Relaxed structures from a DFT study of perovskite SrHfO3 with 1 Nb for Hf and 1 N for O in 8 formula units; lowest arrangement found, stress-free

They can include metastable forms, forms that only their symmetry keeps from distorting, and reference structures, such as a clean host or a free molecule. Many lattices were held, and may come from another functional. Learned potentials proposed many of the starting structures, and made any amorphous part.

A crystal, started in the perovskite structure (7 Hf, 1 N, 1 Nb, 23 O and 8 Sr atoms), relaxed in PBEsol with the lattice free:
40
Lattice="8.1187 -0.0216 -0.0007 -0.0217 8.1756 -0.0004 -0.0007 -0.0004 8.1032" pbc="T T T"
O 8.084 1.772 1.634
O 2.27 0.007 1.688
O 6.318 4.095 1.657
O 4.007 5.872 1.671
Hf 1.992 2.062 1.972
Hf 6.057 2.055 1.986
Hf 1.981 6.143 1.968
Hf 6.042 6.134 1.984
O 1.71 4.106 2.247
O 5.79 0.005 2.287
O 4.023 2.328 2.319
O 8.076 6.411 2.287
Sr 7.968 0.086 4.032
Sr 3.916 0.159 4.009
O 1.73 1.73 3.993
O 6.46 2.268 4.008
Sr 3.845 4.193 4.036
Sr 8.029 4.231 4.025
O 5.81 5.763 4.008
O 2.315 6.316 4.031
O 5.812 -0.01 5.719
O 4.023 2.291 5.68
O 1.736 4.111 5.734
O 8.094 6.313 5.731
Hf 6.048 2.045 6.029
Hf 1.986 2.094 6.023
Hf 6.038 6.125 6.028
Nb 2.001 6.277 6.045
O 3.971 5.861 6.317
N 2.189 8.111 6.266
O 8.075 1.795 6.375
O 6.269 4.086 6.351
Sr 0.057 3.973 8.025
O 1.645 5.911 8.017
O 6.256 6.496 8.05
O 5.665 1.82 8.057
O 2.257 2.399 8.053
Sr 4.15 4.012 8.056
Sr 0.075 8.121 8.058
Sr 4.096 8.06 8.062

A crystal, started in the perovskite structure (7 Hf, 1 N, 1 Nb, 23 O and 8 Sr atoms), relaxed in r2SCAN+rVV10 with the lattice free:
40
Lattice="8.1269 -0.0105 -0.0014 -0.0105 8.1857 0.0001 -0.0014 0.0001 8.115" pbc="T T T"
O 2.262 0.009 1.714
O 8.094 1.797 1.651
O 6.32 4.109 1.676
O 4.02 5.898 1.684
Hf 1.996 2.068 1.976
Hf 6.066 2.069 1.987
Hf 6.057 6.149 1.986
Hf 1.991 6.153 1.973
O 1.729 4.113 2.232
O 5.809 0.014 2.269
O 4.03 2.324 2.309
O 8.093 6.419 2.276
Sr 3.935 0.148 4.008
Sr 7.989 0.09 4.033
O 1.733 1.761 4
O 6.446 2.276 4.012
Sr 3.874 4.194 4.042
Sr 8.052 4.23 4.031
O 5.824 5.806 4.012
O 2.312 6.317 4.035
O 5.833 -0.001 5.743
O 4.029 2.286 5.702
O 8.109 6.318 5.747
O 1.756 4.114 5.764
Hf 1.99 2.099 6.032
Hf 6.056 2.057 6.037
Hf 6.051 6.142 6.036
Nb 2.01 6.293 6.054
O 6.268 4.1 6.341
O 3.986 5.885 6.315
N 2.189 8.121 6.262
O 8.085 1.824 6.371
Sr 0.053 3.997 8.035
O 1.672 5.925 8.032
O 5.694 1.836 8.069
O 2.262 2.375 8.066
Sr 4.136 4.033 8.064
O 6.271 6.489 8.061
Sr 0.061 8.142 8.075
Sr 4.104 8.096 8.08

A crystal, started in the perovskite structure (7 Hf, 1 N, 1 Nb, 23 O and 8 Sr atoms), relaxed in LDA with the lattice free:
40
Lattice="8.0514 -0.0244 -0.0013 -0.0245 8.1053 -0.0003 -0.0013 -0.0003 8.0338" pbc="T T T"
O 8.016 1.743 1.608
O 6.277 4.057 1.631
O 3.972 5.809 1.644
O 2.264 0.007 1.661
Hf 1.975 2.045 1.954
Hf 6.006 2.033 1.969
Hf 1.962 6.089 1.951
Hf 5.99 6.078 1.967
O 1.682 4.071 2.241
O 5.731 0.002 2.28
O 3.989 2.319 2.309
O 8.007 6.366 2.279
Sr 7.891 0.089 3.998
Sr 3.874 0.168 3.973
O 1.71 1.704 3.959
O 6.42 2.25 3.973
Sr 3.8 4.161 3.998
Sr 7.951 4.201 3.988
O 5.754 5.692 3.973
O 2.308 6.269 3.995
O 3.988 2.287 5.62
O 5.749 -0.013 5.657
O 1.707 4.083 5.673
O 8.024 6.268 5.668
Hf 5.996 2.025 5.977
Hf 1.969 2.072 5.973
Hf 5.985 6.069 5.975
Nb 1.981 6.214 5.992
N 2.181 8.045 6.223
O 8.007 1.765 6.331
O 6.229 4.048 6.31
O 3.936 5.795 6.274
O 1.612 5.856 7.948
O 5.602 1.796 7.989
O 2.239 2.403 7.984
Sr 0.062 3.925 7.959
Sr 4.129 3.968 7.987
O 6.206 6.453 7.981
Sr 0.082 8.041 7.99
Sr 4.067 7.974 7.992
